Relaxed structures: Pnma CaH2(011) on I-42d ZnSnP2(110)

2 cells of CaH2(011) on 2 of ZnSnP2(110), with [01-1] along [1-10]; the film is strained by +4.3% and −4.1% in the plane and −0.1% along its normal. The learned potential PET-MAD placed the film on the substrate, for up to three pairs of terminations. DFT then relaxed up to 6 Å on each side of the interface, with the rest of the substrate held and the rest of the film rigid, and the same atoms of each slab alone.

The interface (48 Ca, 96 H, 48 P, 24 Sn and 24 Zn atoms), relaxed in r2SCAN+rVV10:
240
Lattice="4.5909 6.5062 0 -9.2205 6.5062 0 0 0 56" pbc="T T F"
P -1.019 0.788 7.346
P 1.235 3.892 7.282
P -3.334 7.294 7.346
P -1.08 10.398 7.282
Zn -0.829 3.083 7.94
Sn -5.507 6.217 7.906
Sn 1.399 6.217 7.906
Zn -3.144 9.589 7.94
Zn 2.241 3.29 9.378
P -2.381 3.985 9.433
Zn -0.074 9.797 9.378
P -4.696 10.491 9.433
Sn -9.19 6.495 9.493
Sn -2.284 6.495 9.493
P -6.864 7.426 9.604
P 0.041 7.426 9.604
P -5.707 4.122 11.392
P 1.199 4.122 11.392
Sn -1.162 3.244 11.509
Zn -5.755 6.502 11.518
Zn 1.151 6.502 11.518
Sn -3.476 9.75 11.509
P -3.501 7.238 11.592
P 3.405 7.238 11.592
P -6.97 7.248 13.405
P -0.065 7.248 13.405
Zn 0 0 13.492
Sn -4.61 3.253 13.492
Sn 2.296 3.253 13.492
Zn -2.315 6.506 13.492
P -2.26 4.138 13.579
P -4.575 10.644 13.579
P -1.102 0.884 15.396
P -3.417 7.391 15.396
Zn -1.157 3.253 15.483
Sn -5.768 6.506 15.483
Sn 1.138 6.506 15.483
Zn -3.472 9.759 15.483
P 1.093 3.995 15.57
P -1.222 10.502 15.57
P -2.36 3.995 17.386
P -4.675 10.502 17.386
Sn 0 0 17.473
Zn -4.61 3.253 17.473
Zn 2.296 3.253 17.473
Sn -2.315 6.506 17.473
P -6.87 7.391 17.56
P 0.036 7.391 17.56
P -5.713 4.138 19.377
P 1.193 4.138 19.377
Sn -1.157 3.253 19.464
Zn -5.768 6.506 19.464
Zn 1.138 6.506 19.464
Sn -3.472 9.759 19.464
P -3.518 7.248 19.551
P 3.388 7.248 19.551
P -6.97 7.248 21.368
P -0.065 7.248 21.368
Zn 0 0 21.455
Sn -4.61 3.253 21.455
Sn 2.296 3.253 21.455
P -2.26 4.138 21.542
Zn -2.315 6.506 21.455
P -4.575 10.644 21.542
P -1.102 0.884 23.358
Zn -1.157 3.253 23.445
Sn -5.768 6.506 23.445
Sn 1.138 6.506 23.445
P -3.417 7.391 23.358
Zn -3.472 9.759 23.445
P 1.093 3.995 23.532
P -1.222 10.502 23.532
P -2.355 3.981 25.341
P -4.715 10.512 25.31
Zn 2.268 3.231 25.418
Zn -4.593 3.275 25.403
Sn -9.198 6.525 25.457
Sn -2.317 6.49 25.462
P -6.843 7.398 25.539
P 0.031 7.42 25.509
P 1.183 4.115 27.29
P -5.654 4.21 27.262
Zn 1.178 6.455 27.33
Sn -3.348 9.751 27.256
Sn -1.177 3.277 27.446
Zn -5.834 6.573 27.533
P 3.399 7.246 27.576
P -3.505 7.256 27.6
P 0.008 7.309 29.199
P -4.626 10.679 29.244
Zn -2.192 6.44 29.422
Zn -9.064 6.591 29.428
P -2.381 4.079 29.509
P -6.868 7.375 29.517
Sn 2.068 3.418 29.596
Sn -0.316 9.89 29.579
H -3.878 10.003 30.269
H 0.769 6.934 30.362
H 4.055 6.657 31.008
H -0.105 2.69 31.051
H -4.801 5.714 31.063
H -2.515 6.894 31.056
Ca -0.109 4.836 31.44
Ca -4.599 7.849 31.393
Ca -2.053 1.813 31.463
Ca -6.827 5.099 31.457
H 0.643 9.287 31.612
H -6.097 9.304 31.722
H -3.053 9.503 32.231
H 1.592 6.307 32.269
Ca -7.938 8.173 32.321
Ca -3.449 4.801 32.412
Ca 3.33 4.772 32.387
Ca -1.073 8.313 32.401
H -1.583 3.701 32.575
H -6.202 6.856 32.617
H -3.831 11.94 33.191
H 1.119 3.817 33.282
H -0.843 6.102 33.45
H -3.653 6.895 33.425
H -5.579 4.286 33.463
H -0.898 1.32 33.604
H 0.76 8.606 33.678
H -5.358 9.341 33.949
H 3.055 5.333 34.501
H -7.571 7.959 34.527
H -1.629 8.54 34.517
H -2.937 4.619 34.564
Ca 1.339 6.725 34.629
Ca -3.292 9.977 34.608
Ca -1.004 3.486 34.68
Ca -5.593 6.874 34.719
Ca -4.527 3.264 35.497
Ca 2.33 3.402 35.503
Ca -9.12 6.587 35.45
Ca -2.29 6.605 35.458
H 0.579 4.836 35.605
H -7.167 5.446 35.569
H -2.528 2.159 35.661
H -3.941 8.071 35.666
H 0.042 2.246 36.413
H -4.568 5.499 36.413
H -0.201 7.283 36.414
H -4.811 10.536 36.414
H -1.72 4.646 36.848
H -6.331 7.899 36.848
H 2.657 6.437 36.852
H -1.954 9.69 36.852
H -3.937 3.222 37.638
H 2.052 3.869 37.639
H -8.548 6.475 37.638
H -2.558 7.122 37.639
Ca -1.979 2.13 37.794
Ca 0.365 5.344 37.795
Ca -6.589 5.383 37.794
Ca -4.245 8.597 37.795
Ca 1.335 1.934 38.606
Ca -3.275 5.187 38.606
Ca -0.928 8.403 38.604
Ca -5.538 11.657 38.604
H -0.349 3.408 38.762
H -4.959 6.661 38.762
H 1.031 7.309 38.762
H -3.579 10.562 38.762
H -0.946 0.845 39.549
H -5.557 4.098 39.549
H -1.189 5.882 39.55
H -5.799 9.135 39.55
H -2.709 3.244 39.984
H 1.668 5.036 39.987
H -7.319 6.498 39.984
H -2.942 8.289 39.987
H 1.063 2.468 40.774
H -3.547 5.721 40.774
H -0.335 8.327 40.774
H -4.945 11.58 40.774
Ca -0.623 3.943 40.93
Ca -5.233 7.196 40.93
Ca 1.623 7.235 40.93
Ca -2.987 10.488 40.93
Ca 0.346 0.533 41.741
Ca -4.264 3.786 41.741
Ca -1.916 7.003 41.74
Ca -6.527 10.256 41.74
H -1.337 2.007 41.898
H -5.947 5.26 41.898
H 0.043 5.908 41.897
H -4.567 9.161 41.897
H -2.178 4.481 42.686
H 2.656 5.95 42.685
H -6.788 7.734 42.686
H -1.954 9.203 42.685
H 0.68 3.635 43.123
H -3.93 6.888 43.123
H 0.893 8.35 43.119
H -3.717 11.603 43.119
H 0.072 1.047 43.877
H -4.538 4.3 43.877
H -1.338 6.912 43.874
H -5.948 10.166 43.874
Ca -1.625 2.496 44.075
Ca -6.235 5.749 44.075
Ca 0.597 5.804 44.073
Ca -4.014 9.057 44.073
Ca -2.871 5.557 44.865
Ca 3.895 5.652 44.865
Ca -7.481 8.81 44.865
Ca -0.715 8.905 44.865
H -0.937 4.433 45.019
H 2.19 7.098 45.019
H -5.547 7.686 45.019
H -2.42 10.351 45.019
H -3.22 3.054 45.821
H 1.659 4.492 45.823
H -7.83 6.307 45.821
H -2.951 7.746 45.823
H -0.194 2.124 46.146
H -4.804 5.377 46.146
H -0.229 7.024 46.147
H -4.839 10.277 46.147
H -2.168 5.374 47.049
H 3.494 6.252 47.047
H -6.778 8.627 47.049
H -1.116 9.505 47.047
Ca -0.349 4.15 47.209
Ca -4.96 7.403 47.209
Ca 1.729 7.555 47.209
Ca -2.881 10.808 47.209
Ca -3.871 4.104 47.957
Ca 2.866 4.222 47.957
Ca -8.482 7.357 47.957
Ca -1.744 7.475 47.957
H -1.946 2.888 48.204
H 1.078 5.628 48.201
H -6.556 6.141 48.204
H -3.533 8.882 48.201
H 0.987 2.989 48.73
H -3.624 6.243 48.73
H 0.186 8.423 48.729
H -4.425 11.677 48.729

The strained slab of Pnma CaH2(011) alone (48 Ca and 96 H atoms), relaxed in r2SCAN+rVV10:
144
Lattice="4.5909 6.5062 0 -9.2205 6.5062 0 0 0 32" pbc="T T F"
H -0.277 2.856 7.072
H -4.886 6.109 7.072
H 0.485 7.193 7.069
H -4.124 10.445 7.071
H -1.967 6.221 7.554
H 4.223 6.725 7.554
H -6.577 9.473 7.554
H -0.387 9.978 7.553
Ca -2.164 1.628 7.824
Ca -6.774 4.881 7.824
Ca -0.036 5.001 7.823
Ca -4.646 8.254 7.824
Ca 1.054 1.703 8.566
Ca -3.556 4.956 8.566
Ca -1.045 8.057 8.567
Ca -5.655 11.31 8.567
H -1.75 3.723 8.701
H 1.798 6.091 8.703
H -6.361 6.976 8.701
H -2.812 9.344 8.703
H 0.906 3.724 9.611
H -3.704 6.978 9.612
H 0.91 8.597 9.612
H -3.7 11.85 9.612
H -0.955 1.359 9.924
H -5.566 4.612 9.924
H -0.696 6.049 9.925
H -5.306 9.302 9.925
H -2.965 4.681 10.743
H 3.108 5.269 10.745
H -7.575 7.934 10.743
H -1.502 8.523 10.745
Ca -1.043 3.542 10.905
Ca 1.39 6.699 10.907
Ca -5.653 6.796 10.905
Ca -3.22 9.952 10.907
Ca -4.499 3.309 11.708
Ca 2.327 3.364 11.708
Ca -9.109 6.563 11.708
Ca -2.283 6.617 11.708
H -2.571 2.185 11.878
H 0.623 4.804 11.878
H -7.181 5.438 11.878
H -3.988 8.057 11.878
H 0.032 2.228 12.646
H -4.579 5.481 12.646
H -0.211 7.265 12.647
H -4.821 10.518 12.647
H -1.731 4.627 13.081
H 2.646 6.418 13.085
H -6.341 7.88 13.081
H -1.964 9.672 13.085
H -3.948 3.204 13.871
H 2.041 3.85 13.871
H -8.558 6.457 13.871
H -2.569 7.104 13.871
Ca -1.99 2.111 14.027
Ca 0.355 5.325 14.027
Ca -6.6 5.365 14.027
Ca -4.255 8.578 14.027
Ca 1.324 1.915 14.838
Ca -3.286 5.168 14.838
Ca -0.938 8.385 14.837
Ca -5.549 11.638 14.837
H -0.359 3.39 14.995
H -4.969 6.643 14.995
H 1.021 7.29 14.994
H -3.59 10.544 14.994
H -0.957 0.827 15.782
H -5.567 4.08 15.782
H -1.2 5.864 15.783
H -5.81 9.117 15.783
H -2.72 3.226 16.216
H 1.658 5.018 16.22
H -7.33 6.479 16.216
H -2.953 8.271 16.22
H 1.053 2.449 17.007
H -3.558 5.702 17.007
H -0.346 8.309 17.007
H -4.956 11.562 17.007
Ca -0.634 3.924 17.163
Ca -5.244 7.177 17.163
Ca 1.613 7.217 17.162
Ca -2.998 10.47 17.162
Ca 0.336 0.514 17.974
Ca -4.274 3.767 17.974
Ca -1.927 6.984 17.973
Ca -6.537 10.237 17.973
H -1.348 1.989 18.131
H -5.958 5.242 18.131
H 0.032 5.89 18.13
H -4.578 9.143 18.13
H -2.188 4.463 18.918
H 2.645 5.932 18.917
H -6.798 7.716 18.918
H -1.965 9.185 18.917
H 0.669 3.617 19.356
H -3.941 6.87 19.356
H 0.883 8.331 19.352
H -3.727 11.585 19.352
H 0.062 1.028 20.11
H -4.549 4.281 20.11
H -1.348 6.894 20.107
H -5.958 10.147 20.107
Ca -1.635 2.478 20.307
Ca -6.246 5.731 20.307
Ca 0.586 5.785 20.306
Ca -4.024 9.038 20.306
Ca -2.881 5.538 21.098
Ca 3.884 5.634 21.098
Ca -7.492 8.791 21.098
Ca -0.726 8.887 21.098
H -0.947 4.415 21.252
H 2.18 7.08 21.252
H -5.557 7.668 21.252
H -2.43 10.333 21.252
H -3.23 3.035 22.054
H 1.649 4.474 22.055
H -7.841 6.288 22.054
H -2.961 7.727 22.055
H -0.204 2.106 22.379
H -4.814 5.359 22.379
H -0.24 7.006 22.38
H -4.85 10.259 22.38
H -2.179 5.355 23.282
H 3.483 6.234 23.28
H -6.789 8.608 23.282
H -1.127 9.487 23.28
Ca -0.36 4.132 23.442
Ca -4.97 7.385 23.442
Ca 1.719 7.537 23.442
Ca -2.892 10.79 23.442
Ca -3.882 4.086 24.19
Ca 2.856 4.203 24.19
Ca -8.492 7.339 24.19
Ca -1.755 7.456 24.19
H -1.957 2.869 24.437
H 1.067 5.61 24.434
H -6.567 6.123 24.437
H -3.543 8.863 24.434
H 0.976 2.971 24.962
H -3.634 6.224 24.962
H 0.175 8.405 24.962
H -4.435 11.658 24.962
